Relaxed structures from a DFT study of a Si vacancy near the interface of Si4O5N2 on Si(001)

They can include metastable forms and reference structures, such as a clean host or a free molecule. Learned potentials proposed many of the starting structures, and made any amorphous part.

A periodic cell (H6N22O54Si153), relaxed in r2SCAN:
235
Lattice="11.5491 0 0 0 11.5491 0 -0.5436 -0.5228 28.8671" pbc="T T T"
O 0.512 0.21 0.101
Si 10.445 0.567 0.13
Si 9.68 3.546 0.068
O 10.887 7.42 0.133
O 3.35 11.458 0.341
O 5.135 6.028 0.614
Si 4.986 11.28 0.625
Si 2.203 3.598 0.682
Si 4.564 7.54 0.676
Si 5.266 3.302 0.805
Si 9.461 7.425 1.021
Si 2.261 7.61 1.012
Si 1.852 11.514 1.05
O 9.702 11.003 1.108
O 5.545 8.082 1.86
Si 5.509 5.234 2.043
Si 9.504 5.274 2.014
Si 5.582 1.484 2.142
Si 1.847 5.548 2.052
Si 9.493 9.642 2.063
Si 1.795 1.89 2.296
Si 1.758 9.518 2.264
Si 5.514 9.679 2.293
Si 7.516 5.524 3.313
Si 11.414 5.509 3.388
Si 7.569 9.657 3.447
Si 7.612 1.747 3.459
Si 3.697 5.572 3.526
Si 11.342 9.469 3.513
Si 3.731 1.755 3.643
Si 11.316 1.812 3.554
Si 3.623 9.605 3.68
Si 7.542 7.553 4.652
Si 7.494 3.684 4.8
Si 3.695 7.549 4.846
Si 11.354 7.473 4.768
Si 7.562 -0.083 4.901
Si 3.713 3.704 4.94
Si 11.374 3.704 4.894
Si 11.365 11.412 4.853
Si 3.645 -0.092 5.041
Si 5.657 7.545 6.142
Si 9.423 7.529 6.125
Si 9.419 3.719 6.211
Si 1.735 7.525 6.165
Si 9.473 11.422 6.25
Si 1.758 3.685 6.262
Si 5.637 3.703 6.267
Si 1.695 11.431 6.289
Si 5.631 11.415 6.27
Si 1.721 9.455 7.543
Si 9.452 9.455 7.536
Si 1.73 1.783 7.635
Si 5.622 1.774 7.616
Si 9.459 1.795 7.598
Si 1.749 5.64 7.588
Si 9.428 5.649 7.565
Si 5.634 5.657 7.576
Si 5.628 9.451 7.558
Si 3.683 1.759 8.948
Si 3.694 5.648 8.941
Si 11.363 5.642 8.944
Si 3.658 9.469 8.882
Si 7.542 9.48 8.927
Si 11.371 9.477 8.918
Si 7.537 1.762 8.964
Si 11.37 1.782 8.981
Si 7.532 5.649 8.961
Si -0.165 -0.165 10.324
Si 3.669 -0.179 10.287
Si 7.529 -0.163 10.332
Si -0.167 3.703 10.31
Si 3.686 3.687 10.279
Si 7.523 3.693 10.285
Si -0.161 7.589 10.297
Si 3.661 7.595 10.291
Si 7.534 7.585 10.307
Si 5.602 3.694 11.644
Si 9.441 3.651 11.628
Si 9.471 7.61 11.647
Si 5.588 7.664 11.635
Si 1.775 -0.174 11.697
Si 5.57 -0.161 11.674
Si 9.463 -0.155 11.693
Si 1.776 3.664 11.655
Si 1.752 7.561 11.685
Si 9.488 5.617 12.859
Si 5.543 5.699 12.869
Si 5.568 1.762 13.026
Si 1.761 5.588 12.987
Si 1.756 1.755 13.07
Si 9.45 1.764 13.064
Si 1.814 9.467 13.098
Si 5.621 9.529 13.13
Si 9.457 9.498 13.09
Si 7.523 5.779 14.058
Si -0.208 5.439 14.269
Si 3.7 5.676 14.33
Si 7.487 1.729 14.39
Si -0.143 9.421 14.411
Si -0.175 1.71 14.452
Si 3.682 1.814 14.451
Si 3.721 9.464 14.547
Si 7.563 9.63 14.528
Si 7.338 3.861 15.3
Si -0.118 7.368 15.543
Si 7.533 7.554 15.604
Si -0.172 -0.239 15.819
Si 3.745 -0.096 15.835
Si 3.622 3.809 15.764
Si -0.253 3.613 15.852
Si 3.738 7.478 15.893
Si 7.629 -0.01 16.067
Si 9.079 3.863 16.761
Si 5.634 4.445 16.818
Si 9.492 7.092 16.785
Si 1.756 0.171 17.043
Si 5.784 6.8 16.961
Si 1.688 6.885 16.95
H 1.735 1.67 17.057
Si 1.715 4.374 17.082
Si 5.591 -0.042 17.33
N 9.296 5.436 17.42
Si 9.69 -0.04 17.478
O 8.317 2.763 17.792
O 5.371 10.108 18.226
O 1.37 7.85 18.251
N 5.667 1.342 18.449
O 6.055 3.953 18.364
N 9.777 7.643 18.425
O 10.268 1.122 18.517
O 6.285 6.98 18.518
O 9.466 10.244 18.473
Si 6.918 2.598 18.623
O 2.004 3.709 18.563
Si 9.71 6.014 18.955
Si 1.859 -0.055 19.381
Si 9.384 8.944 19.433
O 11.144 5.449 19.462
N 3.576 -0.102 19.635
O 3.416 8.668 19.581
Si 4.435 9.937 19.57
Si 1.807 8.375 19.711
Si 4.562 1.319 19.816
Si 7.139 7.062 19.896
Si 10.885 1.335 20.022
N 1.064 1.488 19.959
Si 1.942 3.037 20.043
N 7.799 8.664 20.03
O 7.428 2.311 20.122
N 8.489 5.928 20.126
N 1.191 9.995 20.081
N 3.502 2.522 20.59
O 1.355 7.1 20.699
O 7.571 -0.312 20.837
Si 0.45 5.692 20.828
O 10.367 9.041 20.775
O 5.415 9.703 20.833
O 10.605 0.015 20.905
O 10.165 2.534 20.85
H 6.145 6.828 20.943
O 1.336 4.291 20.98
Si 7.019 9.737 21.093
Si -0.11 10.211 21.194
Si 7.082 1.183 21.259
N 5.397 1.169 21.37
Si 9.009 5.645 21.732
N 10.747 5.834 22.034
H 2.934 0.511 22.103
Si 3.9 1.612 22.093
Si 9.297 2.698 22.235
O 8.609 4.156 22.214
O 8.069 1.648 22.454
O 8.091 6.689 22.564
O 7.308 9.257 22.627
O 0.511 10.399 22.69
Si 7.216 7.799 23.334
O 5.625 7.413 23.384
O 10.294 2.541 23.497
O 3.948 2.053 23.664
Si 10.957 6.118 23.724
H 1.156 4.581 23.82
O 10.84 7.715 24.016
Si 0.989 10.905 24.184
H 7.047 4.38 24.323
N 0.825 5.379 24.347
O 2.501 -0.066 24.374
O 3.197 8.063 24.364
O 9.629 5.532 24.472
O 0.058 0.589 24.66
Si 4.684 7.496 24.701
Si 3.573 1.033 24.919
Si 10.463 1.706 24.873
N 7.824 7.726 24.937
N 0.857 9.486 25.132
O 9.081 0.934 25.226
N 7.088 4.941 25.163
O 9.753 9.917 25.225
Si 8.364 6.065 25.334
Si 10.874 8.755 25.264
O 4.897 0.236 25.401
O 4.577 6.01 25.386
Si 2.153 8.472 25.562
N 5.361 8.601 25.833
Si 1.283 5.494 26.012
Si 7.048 8.808 26.048
N 7.264 10.526 25.991
Si 8.882 11.067 25.989
O 3.028 1.942 26.142
O 10.865 2.731 26.055
Si 5.716 5.13 26.166
O 1.718 7.045 26.21
O 2.445 4.454 26.461
Si 5.915 -0.121 26.629
O 10.783 7.929 26.647
O 2.924 9.325 26.691
N 5.106 3.646 26.783
Si 3.408 3.27 27.029
N -0.089 5.231 27.048
N 8.831 6.115 26.97
Si 4.434 9.077 27.184
O 6.457 1.251 27.276
Si 10.951 3.596 27.44
O 6.271 5.998 27.435
Si 10.413 6.544 27.413
O 9.425 -0.276 27.491
O 7.436 8.361 27.567
Si 6.169 2.74 27.871
N 5.094 10.515 27.87
Si 7.593 6.774 27.975
O 7.674 3.29 28.181
O 4.386 7.869 28.236
O 0.603 2.917 28.316
H 1.224 7.228 28.501
N 3.205 2.955 28.742

A periodic cell (H6N22O54Si153, charge -1, net moment 1 μB), relaxed in r2SCAN:
235
Lattice="11.5491 0 0 0 11.5491 0 -0.5436 -0.5228 28.8671" pbc="T T T"
Si 10.689 0.431 0.148
Si 9.707 3.612 0.059
O 10.899 7.434 0.138
O 10.095 2.001 0.307
O 3.225 11.474 0.292
O 5.107 6.043 0.618
Si 4.863 11.327 0.623
Si 2.188 3.586 0.693
Si 4.542 7.557 0.675
Si 5.249 3.289 0.839
Si 1.665 -0.003 0.96
Si 2.237 7.634 1.014
Si 9.482 7.402 1.053
O 9.831 10.914 1.079
O 5.523 8.115 1.848
Si 5.495 5.243 2.043
Si 9.507 5.253 2.028
Si 1.832 5.557 2.047
Si 9.505 9.613 2.079
Si 5.523 1.476 2.181
Si 1.689 9.56 2.236
Si 1.704 1.878 2.29
Si 5.463 9.717 2.272
Si 7.684 1.755 3.306
Si 7.503 5.526 3.312
Si 11.411 5.496 3.405
Si 7.54 9.695 3.418
Si 11.176 1.818 3.465
Si 3.677 5.574 3.524
Si 3.648 1.746 3.594
Si 11.32 9.474 3.554
Si 3.57 9.632 3.654
Si 7.522 7.576 4.623
Si 7.469 3.638 4.749
Si 7.538 -0.019 4.844
Si 11.345 7.464 4.778
Si 3.663 7.566 4.821
Si 11.348 11.458 4.838
Si 3.676 3.688 4.919
Si 11.369 3.662 4.875
Si 3.607 -0.075 5.032
Si 9.398 7.535 6.112
Si 5.635 7.562 6.114
Si 5.622 3.701 6.222
Si 9.395 3.713 6.168
Si 1.722 7.526 6.17
Si 5.621 11.427 6.225
Si 9.441 11.434 6.212
Si 1.73 3.688 6.251
Si 1.66 11.432 6.279
Si 9.404 5.64 7.535
Si 5.609 5.656 7.537
Si 1.704 9.462 7.537
Si 5.608 9.47 7.53
Si 9.43 9.47 7.511
Si 1.715 1.785 7.627
Si 5.603 1.778 7.588
Si 9.438 1.798 7.573
Si 1.736 5.635 7.583
Si 3.671 1.761 8.931
Si 7.518 1.765 8.941
Si 7.507 5.648 8.932
Si 11.339 5.643 8.925
Si 3.683 5.651 8.927
Si 3.646 9.474 8.868
Si 7.522 9.485 8.905
Si 11.348 9.481 8.903
Si 11.349 1.785 8.963
Si -0.182 -0.161 10.311
Si 3.658 -0.175 10.276
Si 7.514 -0.159 10.315
Si -0.186 3.705 10.295
Si 3.675 3.687 10.267
Si 7.504 3.695 10.266
Si -0.181 7.59 10.281
Si 3.65 7.598 10.276
Si 7.516 7.586 10.284
Si 1.761 3.666 11.641
Si 5.59 3.694 11.634
Si 9.422 3.654 11.614
Si 9.451 7.609 11.632
Si 5.576 7.663 11.623
Si 1.761 -0.173 11.684
Si 5.559 -0.161 11.664
Si 9.447 -0.155 11.681
Si 1.737 7.563 11.669
Si 9.473 5.617 12.85
Si 5.534 5.699 12.861
Si 5.559 1.761 13.018
Si 1.749 5.59 12.975
Si 1.743 1.756 13.06
Si 9.436 1.764 13.054
Si 1.8 9.466 13.088
Si 5.611 9.527 13.12
Si 9.442 9.496 13.079
Si 7.512 5.777 14.057
Si -0.22 5.441 14.26
Si 3.691 5.675 14.322
Si -0.188 1.71 14.443
Si 7.476 1.726 14.387
Si 3.672 1.812 14.442
Si -0.157 9.42 14.405
Si 3.71 9.46 14.538
Si 7.553 9.625 14.524
Si 7.33 3.859 15.3
Si -0.127 7.366 15.541
Si 7.527 7.551 15.607
Si -0.184 -0.239 15.816
Si 3.737 -0.1 15.829
Si -0.262 3.613 15.845
Si 3.615 3.807 15.757
Si 3.733 7.475 15.889
Si 7.621 -0.016 16.065
Si 9.071 3.861 16.761
Si 5.626 4.441 16.817
Si 9.487 7.089 16.791
Si 1.684 6.88 16.944
Si 1.749 0.167 17.038
Si 5.78 6.796 16.966
H 1.727 1.666 17.061
Si 1.708 4.368 17.077
Si 5.584 -0.049 17.326
N 9.287 5.431 17.427
Si 9.683 -0.045 17.483
O 8.311 2.76 17.796
O 1.37 7.842 18.25
O 5.366 10.102 18.229
N 5.66 1.334 18.45
O 6.046 3.945 18.366
N 9.775 7.636 18.434
O 10.257 1.116 18.53
O 6.283 6.973 18.527
O 9.468 10.237 18.481
Si 6.91 2.592 18.623
O 1.999 3.701 18.561
Si 9.705 6.006 18.961
Si 1.854 -0.063 19.376
Si 9.387 8.938 19.443
O 11.139 5.438 19.464
N 3.57 -0.112 19.639
O 3.415 8.66 19.588
Si 4.433 9.929 19.574
Si 1.804 8.367 19.71
Si 4.556 1.31 19.816
Si 7.139 7.055 19.904
Si 10.879 1.328 20.032
N 1.059 1.481 19.961
Si 1.94 3.028 20.041
N 7.802 8.657 20.04
O 7.419 2.304 20.124
N 8.489 5.919 20.138
N 1.188 9.986 20.078
N 3.5 2.515 20.592
O 1.351 7.09 20.698
O 7.569 -0.318 20.839
Si 0.447 5.681 20.829
O 10.37 9.037 20.786
O 5.416 9.695 20.836
O 10.605 0.006 20.915
O 10.159 2.522 20.87
O 1.337 4.282 20.979
H 6.147 6.823 20.955
Si 7.02 9.73 21.103
Si -0.102 10.207 21.202
Si 7.074 1.175 21.259
N 5.39 1.154 21.369
Si 9.011 5.638 21.746
N 10.749 5.814 22.039
H 2.918 0.517 22.11
Si 3.9 1.604 22.099
O 8.607 4.149 22.23
Si 9.286 2.686 22.253
O 8.052 1.641 22.462
O 8.106 6.695 22.576
O 7.316 9.258 22.638
O 0.54 10.41 22.688
O 5.65 7.413 23.407
Si 7.237 7.805 23.359
O 10.269 2.509 23.52
O 3.977 2.036 23.669
Si 10.97 6.099 23.729
H 1.144 4.537 23.841
O 10.88 7.699 23.999
Si 1.021 10.909 24.188
H 7.057 4.38 24.349
N 0.838 5.358 24.347
O 2.539 -0.075 24.39
O 3.231 8.071 24.369
O 9.636 5.534 24.48
O 0.093 0.598 24.661
Si 4.716 7.509 24.73
Si 3.621 1.021 24.939
Si 10.488 1.702 24.907
N 7.843 7.732 24.962
N 0.877 9.484 25.121
O 9.764 9.898 25.143
N 7.099 4.945 25.185
Si 10.894 8.747 25.239
O 9.137 0.92 25.346
O 4.96 0.238 25.411
O 4.602 6.028 25.42
Si 8.377 6.066 25.357
Si 2.174 8.474 25.557
N 5.391 8.632 25.849
O 10.908 2.764 26.041
Si 1.302 5.492 26.013
Si 7.078 8.81 26.095
N 7.341 10.529 26.107
Si 8.987 11.016 26.057
O 3.064 1.932 26.153
Si 5.73 5.127 26.199
O 1.734 7.045 26.189
O 2.46 4.445 26.451
O 10.789 7.938 26.631
Si 5.95 -0.114 26.678
O 2.935 9.334 26.681
N 5.118 3.647 26.81
N 8.851 6.112 26.987
Si 3.42 3.267 27.05
N -0.067 5.252 27.05
Si 4.441 9.095 27.199
O 6.478 1.264 27.313
Si 10.97 3.622 27.438
Si 10.431 6.562 27.421
O 9.777 -0.487 27.472
O 6.292 5.986 27.466
O 7.449 8.339 27.606
Si 6.176 2.746 27.923
N 5.063 10.542 27.89
Si 7.615 6.754 28.013
O 7.681 3.303 28.224
O 4.377 7.858 28.214
O 0.616 2.917 28.293
H 1.223 7.233 28.491
N 3.198 2.956 28.753

A periodic cell (H6N22O54Si153, charge -1, net moment 1 μB), relaxed in r2SCAN:
235
Lattice="11.5491 0 0 0 11.5491 0 -0.5436 -0.5228 28.8671" pbc="T T T"
Si 9.146 3.403 0.201
O 10.928 7.336 0.166
O 0.374 0.127 0.28
Si 10.281 0.268 0.316
O 3.284 11.459 0.327
O 9.699 1.835 0.467
O 5.105 6.04 0.625
Si 4.926 11.316 0.633
Si 2.165 3.594 0.713
Si 4.557 7.56 0.68
Si 5.206 3.28 0.864
Si 9.486 7.461 1.033
Si 2.254 7.632 1.029
Si 1.813 11.514 1.117
O 5.548 8.112 1.849
Si 9.526 9.783 1.922
Si 9.358 5.283 2.041
Si 5.457 5.244 2.062
Si 1.794 5.564 2.051
Si 5.533 1.476 2.206
Si 1.76 1.906 2.339
Si 1.76 9.52 2.312
Si 5.506 9.711 2.283
Si 7.672 1.796 3.335
Si 11.338 5.5 3.368
Si 7.433 5.571 3.369
Si 7.6 9.731 3.381
Si 11.217 1.827 3.472
Si 3.639 5.581 3.533
Si 11.296 9.522 3.485
Si 3.683 1.759 3.644
Si 3.632 9.617 3.703
Si 7.508 7.625 4.634
Si 11.3 7.499 4.722
Si 11.353 -0.087 4.833
Si 7.544 -0.003 4.839
Si 7.446 3.669 4.781
Si 3.679 3.708 4.946
Si 11.343 3.685 4.867
Si 3.669 7.558 4.852
Si 3.619 -0.075 5.058
Si 1.686 7.543 6.138
Si 5.635 7.578 6.138
Si 9.388 7.553 6.107
Si 9.445 -0.1 6.208
Si 1.711 3.701 6.244
Si 9.384 3.728 6.178
Si 5.633 11.434 6.237
Si 5.613 3.719 6.257
Si 1.657 11.434 6.282
Si 9.399 5.658 7.536
Si 1.689 9.463 7.532
Si 5.6 9.482 7.546
Si 9.424 9.484 7.509
Si 1.704 1.795 7.62
Si 5.601 1.785 7.6
Si 9.433 1.809 7.575
Si 1.719 5.655 7.567
Si 5.614 5.675 7.559
Si 3.659 1.767 8.928
Si 7.516 1.772 8.947
Si 3.668 5.668 8.92
Si 7.512 5.659 8.945
Si 11.333 5.655 8.924
Si 3.631 9.481 8.869
Si 7.519 9.493 8.909
Si 11.339 9.489 8.903
Si 11.343 1.792 8.963
Si -0.189 -0.154 10.31
Si 3.643 -0.168 10.274
Si 7.508 -0.152 10.317
Si -0.191 3.714 10.292
Si 3.666 3.699 10.257
Si 7.503 3.702 10.268
Si -0.188 7.599 10.281
Si 3.64 7.607 10.278
Si 7.514 7.596 10.291
Si 1.755 3.672 11.636
Si 5.582 3.701 11.626
Si 9.419 3.658 11.614
Si 9.448 7.615 11.636
Si 5.57 7.669 11.622
Si 1.751 -0.168 11.685
Si 5.549 -0.157 11.659
Si 9.441 -0.15 11.682
Si 1.729 7.569 11.67
Si 9.467 5.621 12.848
Si 5.528 5.703 12.857
Si 5.552 1.767 13.01
Si 1.743 5.594 12.972
Si 1.736 1.762 13.055
Si 9.43 1.769 13.051
Si 1.791 9.472 13.089
Si 5.604 9.532 13.118
Si 9.437 9.502 13.081
Si 7.505 5.777 14.053
Si -0.227 5.44 14.255
Si 3.686 5.676 14.317
Si -0.196 1.712 14.438
Si 7.469 1.729 14.38
Si 3.666 1.817 14.434
Si -0.164 9.424 14.406
Si 3.703 9.463 14.535
Si 7.546 9.627 14.522
Si 7.323 3.859 15.296
Si -0.134 7.365 15.532
Si 7.521 7.551 15.603
Si -0.193 -0.233 15.815
Si 3.731 -0.094 15.819
Si -0.27 3.612 15.838
Si 3.609 3.807 15.752
Si 3.729 7.475 15.883
Si 7.616 -0.012 16.06
Si 9.064 3.856 16.756
Si 5.619 4.44 16.814
Si 9.481 7.083 16.783
Si 1.678 6.871 16.927
Si 1.743 0.18 17.024
H 1.722 1.678 17.045
Si 5.775 6.795 16.961
Si 1.699 4.365 17.067
Si 5.577 -0.044 17.314
N 9.283 5.426 17.421
Si 9.675 -0.045 17.485
O 8.305 2.757 17.794
O 1.36 7.827 18.235
O 5.359 10.103 18.21
N 5.652 1.334 18.444
O 6.04 3.944 18.362
N 9.771 7.629 18.425
O 10.241 1.104 18.549
O 6.28 6.965 18.522
O 9.461 10.229 18.473
Si 6.903 2.59 18.62
O 1.984 3.702 18.555
Si 9.702 6 18.955
Si 1.846 -0.063 19.356
Si 9.383 8.93 19.432
O 11.134 5.434 19.465
N 3.56 -0.115 19.623
O 3.411 8.653 19.561
Si 4.424 9.927 19.552
Si 1.802 8.361 19.687
Si 4.544 1.307 19.806
Si 7.138 7.048 19.899
Si 10.873 1.311 20.048
N 1.049 1.477 19.956
Si 1.928 3.027 20.033
N 7.797 8.652 20.029
N 1.181 9.979 20.038
O 7.408 2.3 20.123
N 8.488 5.913 20.134
N 3.488 2.514 20.579
O 1.352 7.091 20.686
O 7.558 -0.322 20.832
Si 0.445 5.685 20.826
O 10.372 9.019 20.771
O 5.405 9.691 20.814
O 10.618 -0.013 20.935
O 10.149 2.496 20.893
H 6.145 6.818 20.949
O 1.33 4.281 20.977
Si 7.007 9.724 21.085
Si -0.09 10.179 21.182
Si 7.055 1.17 21.254
N 5.372 1.147 21.36
Si 9.014 5.631 21.742
N 10.752 5.831 22.041
H 2.901 0.518 22.098
Si 3.882 1.606 22.087
O 8.612 4.142 22.226
Si 9.264 2.669 22.267
O 8.017 1.636 22.468
O 8.097 6.68 22.566
O 7.285 9.241 22.618
O 0.595 10.331 22.652
Si 7.215 7.787 23.335
O 5.634 7.373 23.398
O 10.212 2.478 23.552
O 3.949 2.052 23.653
Si 10.973 6.114 23.735
H 1.214 4.618 23.789
O 10.842 7.705 24.051
Si 1.047 10.863 24.147
N 0.866 5.398 24.332
O 2.545 -0.076 24.385
H 7.078 4.362 24.398
O 3.229 8.033 24.366
O 0.076 0.531 24.548
O 9.643 5.521 24.474
Si 4.713 7.471 24.731
Si 3.604 1.043 24.931
Si 10.546 1.665 24.908
N 7.828 7.736 24.93
N 0.896 9.466 25.114
N 7.131 4.933 25.229
Si 8.391 6.085 25.347
Si 10.913 8.746 25.3
O 9.786 9.903 25.265
O 4.946 0.278 25.408
O 9.242 0.929 25.534
O 4.633 6.001 25.451
Si 2.194 8.466 25.563
N 5.369 8.616 25.831
O -0.38 2.728 25.945
Si 1.344 5.502 25.998
Si 7.051 8.829 26.035
N 7.277 10.547 25.977
Si 8.92 10.996 26.121
O 3.075 1.956 26.153
O 1.784 7.042 26.222
Si 5.767 5.116 26.251
O 2.49 4.447 26.455
Si 5.944 -0.093 26.654
O 10.876 7.939 26.696
O 2.947 9.348 26.677
N 5.163 3.645 26.892
N -0.038 5.24 27.006
N 8.875 6.204 26.961
Si 3.452 3.273 27.071
Si 4.45 9.097 27.194
O 6.52 1.258 27.326
Si -0.48 3.597 27.312
Si 10.465 6.542 27.432
O 6.337 5.991 27.508
O 7.425 8.401 27.558
O 9.336 10.884 27.671
O 9.575 3.496 27.905
N 5.085 10.546 27.879
Si 6.247 2.721 28.042
Si 7.645 6.833 27.988
O 4.385 7.869 28.221
O 0.529 2.921 28.371
H 1.224 7.283 28.518
N 3.17 2.956 28.762

A periodic cell (H6N22O54Si153, charge -1, net moment 1 μB), relaxed in r2SCAN:
235
Lattice="11.5491 0 0 0 11.5491 0 -0.5436 -0.5228 28.8671" pbc="T T T"
O 10.901 7.4 0.144
O 0.445 0.124 0.191
Si 10.355 0.268 0.188
O 9.81 1.843 0.194
O 3.32 11.485 0.31
O 5.113 6.061 0.634
Si 4.958 11.329 0.61
Si 2.195 3.598 0.707
Si 4.565 7.58 0.692
Si 5.303 3.317 0.813
O 9.427 4.41 1.039
Si 2.265 7.658 1.032
Si 9.49 7.654 1.034
Si 1.847 -0.013 1.085
O 5.562 8.135 1.856
Si 9.556 9.919 1.886
Si 1.834 5.586 2.05
Si 5.495 5.263 2.058
Si 5.589 1.509 2.164
Si 9.427 5.606 2.196
Si 1.778 1.919 2.329
Si 1.784 9.557 2.304
Si 5.528 9.739 2.275
Si 7.715 1.819 3.331
Si 11.208 1.873 3.431
Si 7.435 5.646 3.41
Si 11.424 5.595 3.435
Si 7.626 9.791 3.364
Si 3.677 5.603 3.533
Si 11.317 9.592 3.47
Si 3.725 1.786 3.608
Si 3.656 9.651 3.697
Si 7.529 7.696 4.652
Si 7.566 0.035 4.846
Si 11.377 -0.023 4.822
Si 7.485 3.704 4.771
Si 3.7 7.591 4.846
Si 11.344 7.589 4.752
Si 3.707 3.725 4.934
Si 11.37 3.717 4.856
Si 3.65 -0.036 5.043
Si 5.655 7.626 6.148
Si 9.416 7.6 6.115
Si 5.654 -0.083 6.238
Si 9.473 -0.065 6.206
Si 1.738 3.729 6.236
Si 5.643 3.746 6.245
Si 9.416 3.763 6.176
Si 1.728 7.599 6.153
Si 1.685 -0.071 6.268
Si 5.639 5.704 7.55
Si 9.424 5.693 7.533
Si 1.723 9.516 7.538
Si 9.448 9.526 7.516
Si 1.728 1.829 7.619
Si 5.624 1.818 7.598
Si 9.456 1.842 7.574
Si 1.742 5.688 7.557
Si 5.618 9.522 7.557
Si 3.682 1.798 8.928
Si 7.538 1.8 8.946
Si 3.691 5.696 8.912
Si 7.533 5.686 8.94
Si 11.358 5.683 8.919
Si 3.654 9.52 8.881
Si 7.541 9.525 8.913
Si 11.366 9.522 8.904
Si 11.366 1.819 8.962
Si -0.17 -0.126 10.313
Si 3.663 -0.133 10.282
Si 7.526 -0.123 10.321
Si -0.172 3.74 10.29
Si 3.684 3.728 10.256
Si 7.521 3.729 10.268
Si -0.167 7.625 10.278
Si 3.659 7.633 10.275
Si 7.532 7.622 10.288
Si 1.772 3.694 11.635
Si 5.599 3.723 11.626
Si 9.437 3.679 11.612
Si 9.466 7.636 11.632
Si 5.587 7.688 11.62
Si 1.768 -0.144 11.689
Si 5.567 -0.133 11.664
Si 9.459 -0.128 11.683
Si 1.747 7.589 11.669
Si 9.482 5.641 12.847
Si 5.542 5.723 12.858
Si 5.565 1.787 13.013
Si 1.757 5.613 12.973
Si 1.749 1.783 13.058
Si 9.444 1.789 13.052
Si 1.805 9.49 13.088
Si 5.617 9.55 13.118
Si 9.452 9.52 13.079
Si 7.52 5.791 14.054
Si -0.214 5.455 14.255
Si 3.698 5.69 14.318
Si -0.183 1.725 14.44
Si 7.481 1.741 14.382
Si 3.678 1.83 14.437
Si -0.151 9.437 14.406
Si 3.715 9.474 14.535
Si 7.559 9.638 14.52
Si 7.331 3.87 15.295
Si -0.125 7.378 15.535
Si 7.53 7.563 15.604
Si -0.188 -0.223 15.816
Si 3.737 -0.086 15.82
Si -0.262 3.623 15.839
Si 3.618 3.819 15.753
Si 3.736 7.486 15.886
Si 7.621 -0.006 16.06
Si 9.07 3.86 16.755
Si 5.628 4.445 16.816
Si 9.488 7.09 16.784
Si 1.685 6.878 16.931
Si 1.748 0.178 17.029
Si 5.781 6.8 16.958
H 1.729 1.676 17.061
Si 1.707 4.37 17.069
Si 5.58 -0.046 17.315
N 9.288 5.431 17.416
Si 9.676 -0.045 17.487
O 8.311 2.762 17.795
O 1.36 7.825 18.243
O 5.362 10.1 18.212
N 5.656 1.332 18.444
O 6.047 3.943 18.364
N 9.774 7.628 18.43
O 6.282 6.966 18.52
O 9.459 10.227 18.473
O 10.239 1.103 18.552
Si 6.909 2.587 18.621
O 1.99 3.698 18.553
Si 9.705 5.998 18.953
Si 1.846 -0.071 19.361
Si 9.381 8.928 19.435
O 11.136 5.428 19.46
N 3.562 -0.122 19.622
O 3.41 8.647 19.566
Si 4.425 9.919 19.553
Si 1.8 8.353 19.697
Si 4.546 1.301 19.805
Si 7.139 7.038 19.897
N 1.05 1.47 19.956
Si 1.929 3.019 20.03
N 7.798 8.642 20.033
Si 10.873 1.307 20.05
O 7.416 2.283 20.122
N 8.487 5.899 20.128
N 1.182 9.973 20.052
N 3.488 2.503 20.578
O 1.344 7.081 20.693
O 7.557 -0.339 20.845
Si 0.441 5.669 20.826
O 10.367 9.015 20.774
O 5.403 9.679 20.817
O 10.616 -0.018 20.935
O 10.153 2.49 20.902
H 6.144 6.804 20.944
O 1.331 4.27 20.974
Si 7.004 9.707 21.094
Si -0.096 10.174 21.19
Si 7.055 1.155 21.256
N 5.372 1.14 21.36
Si 9.005 5.607 21.736
N 10.742 5.787 22.038
H 2.904 0.494 22.09
Si 3.876 1.59 22.084
O 8.599 4.122 22.231
Si 9.262 2.653 22.273
O 8.018 1.618 22.47
O 8.085 6.654 22.561
O 7.276 9.213 22.625
O 0.569 10.325 22.668
Si 7.2 7.754 23.335
O 5.613 7.353 23.391
O 3.925 2.035 23.65
O 10.209 2.459 23.561
Si 10.96 6.068 23.732
H 1.151 4.523 23.839
O 10.857 7.669 23.991
Si 1.023 10.841 24.167
O 2.523 -0.103 24.384
H 7.04 4.359 24.361
N 0.822 5.326 24.36
O 3.184 7.991 24.372
O 9.625 5.508 24.488
O 0.063 0.515 24.589
Si 4.679 7.449 24.717
Si 3.586 1.016 24.921
Si 10.511 1.636 24.921
N 7.81 7.693 24.934
N 0.866 9.434 25.123
O 9.756 9.866 25.148
N 7.105 4.906 25.208
Si 10.879 8.707 25.24
O 4.933 0.242 25.37
O 4.601 5.979 25.431
Si 8.366 6.045 25.359
O 9.194 0.884 25.504
Si 2.149 8.413 25.575
N 5.339 8.592 25.814
O -0.486 2.69 26.004
Si 1.277 5.437 26.032
Si 7.021 8.788 26.025
N 7.263 10.499 25.952
Si 8.911 10.931 26.057
O 3.059 1.919 26.152
Si 5.736 5.097 26.222
O 1.707 6.992 26.226
O 2.455 4.412 26.471
Si 5.933 -0.127 26.613
O 10.776 7.885 26.623
O 2.912 9.289 26.689
N 5.15 3.609 26.819
N 8.824 6.106 26.997
Si 3.446 3.245 27.054
N -0.113 5.185 27.051
Si 4.429 9.078 27.182
O 6.511 1.222 27.27
Si 10.923 3.532 27.403
Si 10.416 6.515 27.428
O 6.297 5.96 27.494
O 7.399 8.357 27.544
O 9.409 10.755 27.579
N 5.078 10.529 27.846
Si 6.338 2.734 27.905
Si 7.602 6.796 28.005
O 4.405 7.865 28.226
O 0.516 2.921 28.398
H 1.224 7.291 28.521
Si 8.867 2.891 28.604
N 3.215 2.958 28.756
